Relaxed structures from a DFT study of the reaction O-SiH3* + NH3 → O-SiH2(NH2)* + H2 (co-reactant's ligand exchange; following O-H* + SiH3(NiPr2) → O-SiH3* + HNiPr2; the grafted Si is bonded to one O of the surface) on α-cristobalite SiO2(101) with 4.9 single silanols per nm²

They can include metastable forms and reference structures, such as a clean host or a free molecule. Learned potentials proposed many of the starting structures, and made any amorphous part.

A slab (H19NO64Si33), relaxed in r2SCAN+rVV10 with the first 40 atoms held:
117
Lattice="12.8567 0 0 -2.0524 12.6918 0 0 0 27.5" pbc="T T F"
H 7.08 2.814 6
H 3.353 5.987 6
H -0.375 9.16 6
H 8.755 12.333 6
H 1.73 0.184 6.474
H 10.859 3.357 6.474
H 7.132 6.53 6.474
H 3.405 9.703 6.474
O 5.86 1.102 7.332
O 2.133 4.275 7.332
O 11.262 7.448 7.332
O 7.535 10.621 7.332
Si 6.589 2.542 7.355
Si 2.862 5.715 7.355
Si -0.866 8.888 7.355
Si 8.264 12.061 7.355
Si 2.254 0.295 7.843
O 9.267 0.518 7.773
Si 11.383 3.467 7.843
O 5.539 3.691 7.773
Si 7.656 6.64 7.843
O 1.812 6.864 7.773
Si 3.929 9.813 7.843
O 10.941 10.037 7.773
O 0 2.816 7.898
O 9.129 5.989 7.898
O 5.402 9.162 7.898
O 1.675 12.335 7.898
Si 5.232 0.017 8.345
O 2.383 1.84 8.29
Si 1.505 3.19 8.345
O 11.512 5.013 8.29
Si 10.634 6.363 8.345
O 7.785 8.186 8.29
Si 6.907 9.536 8.345
O 4.058 11.358 8.29
O 7.806 2.577 8.414
O 4.078 5.75 8.414
O 0.351 8.923 8.414
O 9.481 12.096 8.414
Si 10.775 11.237 8.847
Si 9.108 1.72 8.852
O 10.408 2.678 8.863
Si 5.378 4.893 8.855
O 6.681 5.848 8.863
Si 1.65 8.066 8.853
O 2.953 9.022 8.864
O -0.774 12.186 8.866
O 5.239 0.634 9.839
O 1.527 3.832 9.823
O 10.668 7.009 9.82
O 6.932 10.18 9.822
O 10.521 10.652 10.33
O 8.945 1.146 10.354
O 5.194 4.328 10.359
O 1.464 7.499 10.356
O 9.218 5.327 11.216
O 5.484 8.506 11.228
Si 4.6 0.41 11.304
O 0.126 2.135 11.251
Si 0.879 3.57 11.272
Si 9.995 6.747 11.256
Si 6.271 9.922 11.265
O 1.75 11.69 11.307
O -0.16 4.761 11.613
O 8.966 7.942 11.595
O 5.253 11.123 11.618
O 3.602 1.627 11.656
Si 11.047 10.825 11.847
Si 9.431 1.36 11.886
Si 5.676 4.534 11.894
Si 1.936 7.694 11.894
O -0.342 10.17 11.973
O 10.901 0.752 12.147
O 7.152 3.926 12.13
O 3.414 7.095 12.132
O -1.653 12.381 12.244
O 9.534 2.925 12.266
O 5.794 6.101 12.276
O 2.038 9.254 12.304
O 5.782 0.417 12.411
Si 12.46 1.089 12.383
O 2.044 3.618 12.387
Si 8.699 4.3 12.365
O 11.153 6.762 12.386
Si 4.959 7.477 12.373
O 7.434 9.936 12.389
Si 1.161 10.608 12.357
Si -0.385 5.898 12.746
Si 8.744 9.06 12.747
O 8.373 0.58 12.825
Si 3.358 2.761 12.796
O 0.891 6.888 12.831
O 10.025 10.046 12.833
Si 5.064 12.259 12.757
O 4.638 3.754 12.853
O 8.926 5.004 13.821
O 5.169 8.187 13.828
O 1.213 11.261 13.825
O -0.138 1.74 13.852
H 0.784 1.743 14.15
O 2.984 2.11 14.223
H 9.83 4.953 14.163
O -0.747 5.205 14.176
H 6.074 8.166 14.171
O 8.394 8.33 14.16
O 4.842 11.575 14.216
H 8.724 7.432 14.285
H 4.911 10.615 14.274
H -0.291 4.39 14.406
H 3.575 1.444 14.667
H 5.439 0.227 15.356
Si 1.643 11.367 15.39
N 4.46 0.215 15.624
H 2.515 10.215 15.711
H 0.433 11.375 16.24
H 4.37 0.604 16.554
